Relaxed crystal structures

K2CaZr(C2O4)4·8H2O (I-4), relaxed in r2SCAN:
{"group": "I-4", "cell": {"a": 11.356, "c": 8.802}, "sites": [["K", "2a", 0, 0, 0], ["K", "2c", 0, 0.5, 0.25], ["Ca", "2b", 0, 0, 0.5], ["Zr", "2d", 0, 0.5, 0.75], ["H", "8g", 0.094, 0.2562, 0.9834], ["H", "8g", 0.0935, 0.7517, 0.2703], ["H", "8g", 0.1701, 0.2472, 0.1293], ["H", "8g", 0.1691, 0.7463, 0.1224], ["C", "8g", 0.0021, 0.7213, 0.5489], ["C", "8g", 0.0068, 0.232, 0.7118], ["O", "8g", 0.0058, 0.6101, 0.5392], ["O", "8g", 0.0057, 0.793, 0.4429], ["O", "8g", 0.0063, 0.3132, 0.8132], ["O", "8g", 0.0142, 0.1255, 0.7332], ["O", "8g", 0.1505, 0.2061, 0.0349], ["O", "8g", 0.1496, 0.7032, 0.2151]]}

CaP4 (P21/c), relaxed in r2SCAN:
{"group": "P2_1/c", "cell": {"a": 5.723, "b": 5.238, "c": 7.813, "beta": 98.24}, "sites": [["Ca", "2a", 0, 0, 0], ["P", "4e", 0.2875, 0.2949, 0.2595], ["P", "4e", 0.4045, 0.5961, 0.1016]]}

Ca5P8 (C2/m), relaxed in r2SCAN:
{"group": "C2/m", "cell": {"a": 6.911, "b": 11.898, "c": 7.488, "beta": 108.18}, "sites": [["Ca", "4g", 0, 0.3346, 0], ["Ca", "2d", 0, 0.5, 0.5], ["Ca", "4h", 0, 0.1751, 0.5], ["P", "4i", 0.0525, 0, 0.1634], ["P", "4i", 0.7784, 0, 0.2422], ["P", "8j", 0.2315, 0.1524, 0.2402]]}

Ca5As8 (C2/m), relaxed in r2SCAN:
{"group": "C2/m", "cell": {"a": 7.184, "b": 12.396, "c": 7.806, "beta": 107.9}, "sites": [["Ca", "4g", 0, 0.3342, 0], ["Ca", "2d", 0, 0.5, 0.5], ["Ca", "4h", 0, 0.172, 0.5], ["As", "4i", 0.0554, 0, 0.1703], ["As", "4i", 0.7606, 0, 0.2494], ["As", "8j", 0.2434, 0.1619, 0.2469]]}

CaCl2F8 (P4/mcc), relaxed in r2SCAN:
{"group": "P4/mcc", "cell": {"a": 5.812, "c": 10.21}, "sites": [["Ca", "2a", 0, 0, 0.25], ["Cl", "4e", 0, 0.5, 0], ["F", "16n", 0.125, 0.3168, 0.1251]]}

Ca(ClO4)2 (P-3), relaxed in r2SCAN:
{"group": "P-3", "cell": {"a": 5.461, "c": 6.786}, "sites": [["Ca", "1a", 0, 0, 0], ["Cl", "2d", "1/3", "2/3", 0.2676], ["O", "2d", "1/3", "2/3", 0.4756], ["O", "6g", 0.2826, 0.3962, 0.1912]]}

CaCl2F12 (P-3), relaxed in r2SCAN:
{"group": "P-3", "cell": {"a": 5.255, "c": 9.345}, "sites": [["Ca", "1a", 0, 0, 0], ["Cl", "2d", "1/3", "2/3", 0.2584], ["F", "6g", 0.3311, 0.3568, 0.1459], ["F", "6g", 0.3369, 0.9246, 0.3611]]}

CsCaCl3F18 (P3), relaxed in r2SCAN:
{"group": "P3", "cell": {"a": 9.534, "c": 5.134}, "sites": [["Ca", "1a", 0, 0, -0.0293], ["Cs", "1c", "2/3", "1/3", 0.8799], ["Cl", "3d", 0.289, 0.9534, 0.497], ["F", "3d", 0.2278, 0.0795, 0.738], ["F", "3d", 0.1251, 0.9057, 0.2358], ["F", "3d", 0.4268, -0.024, 0.7211], ["F", "3d", 0.349, 0.8519, 0.3146], ["F", "3d", 0.4462, 0.138, 0.3445], ["F", "3d", 0.1572, 0.7796, 0.6467]]}

KCaCl3F18 (P3), relaxed in r2SCAN:
{"group": "P3", "cell": {"a": 8.849, "c": 5.266}, "sites": [["Ca", "1a", 0, 0, 0.9976], ["K", "1c", "2/3", "1/3", 0.9609], ["Cl", "3d", 0.3182, 0.981, 0.497], ["F", "3d", 0.2504, 0.0935, 0.79], ["F", "3d", 0.1129, 0.8905, 0.2999], ["F", "3d", 0.5076, 1.0491, 0.6564], ["F", "3d", 0.3877, 0.8949, 0.2843], ["F", "3d", 0.4252, 0.1791, 0.3162], ["F", "3d", 0.2311, 0.7924, 0.6598]]}

CaCl2F8 (I422), relaxed in r2SCAN:
{"group": "I422", "cell": {"a": 5.611, "c": 10.07}, "sites": [["Ca", "2a", 0, 0, 0], ["Cl", "4d", 0, 0.5, 0.25], ["F", "16k", 0.1538, 0.3309, 0.1221]]}

CaCl2F8 (C2/m), relaxed in r2SCAN:
{"group": "C2/m", "cell": {"a": 9.824, "b": 6.403, "c": 5.613, "beta": 101.11}, "sites": [["Ca", "2a", 0, 0, 0], ["Cl", "4i", 0.6662, 0, 0.2532], ["F", "4i", 0.8628, 0, 0.2691], ["F", "4i", 0.491, 0, 0.2424], ["F", "8j", 0.1615, 0.2155, 0.2434]]}

CaCl2F8 (C2/c), relaxed in r2SCAN:
{"group": "C2/c", "cell": {"a": 8.569, "b": 11.831, "c": 6.975, "beta": 110.81}, "sites": [["Ca", "4e", 0, 0.0613, 0.25], ["Cl", "8f", 0.2077, 0.3503, 0.1782], ["F", "8f", 0.034, 0.3263, 0.9836], ["F", "8f", 0.0709, 0.095, 0.5932], ["F", "8f", 0.1909, 0.2088, 0.2761], ["F", "8f", 0.2179, 0.4845, 0.0727]]}
